Relaxed crystal structures

Fe2Co13 (C2/m), relaxed in r2SCAN:
{"group": "C2/m", "cell": {"a": 12.715, "b": 3.525, "c": 7.471, "beta": 101.33}, "sites": [["Fe", "4i", 0.2005, 0, 0.7332], ["Co", "2a", 0, 0, 0], ["Co", "4i", 0.0011, 0, 0.334], ["Co", "4i", 0.1982, 0, 0.0672], ["Co", "4i", 0.198, 0, 0.3982], ["Co", "4i", 0.4005, 0, 0.1307], ["Co", "4i", 0.4004, 0, 0.4701], ["Co", "4i", 0.4021, 0, 0.8004]]}

Ti3MnCo4 (R-3m), relaxed in r2SCAN:
{"group": "R-3m", "cell": {"a": 4.189, "c": 20.434}, "sites": [["Ti", "3a", 0, 0, 0], ["Ti", "6c", 0, 0, 0.2468], ["Mn", "3b", 0, 0, 0.5], ["Co", "6c", 0, 0, 0.1237], ["Co", "6c", 0, 0, 0.374]]}

Co2MnGe (P4/mmm), relaxed in r2SCAN:
{"group": "P4/mmm", "cell": {"a": 3.955, "c": 2.965}, "sites": [["Mn", "1a", 0, 0, 0], ["Ge", "1c", 0.5, 0.5, 0], ["Co", "2e", 0, 0.5, 0.5]]}

Mn3Co4Ga (I4/mmm), relaxed in r2SCAN:
{"group": "I4/mmm", "cell": {"a": 4.003, "c": 11.417}, "sites": [["Mn", "2a", 0, 0, 0], ["Mn", "4e", 0, 0, 0.2513], ["Co", "8g", 0, 0.5, 0.1286], ["Ga", "2b", 0, 0, 0.5]]}

Mn3Co4Ga (Im-3m), relaxed in r2SCAN:
{"group": "Im-3m", "cell": {"a": 5.68}, "sites": [["Ga", "2a", 0, 0, 0], ["Mn", "6b", 0, 0.5, 0.5], ["Co", "8c", 0.25, 0.25, 0.25]]}
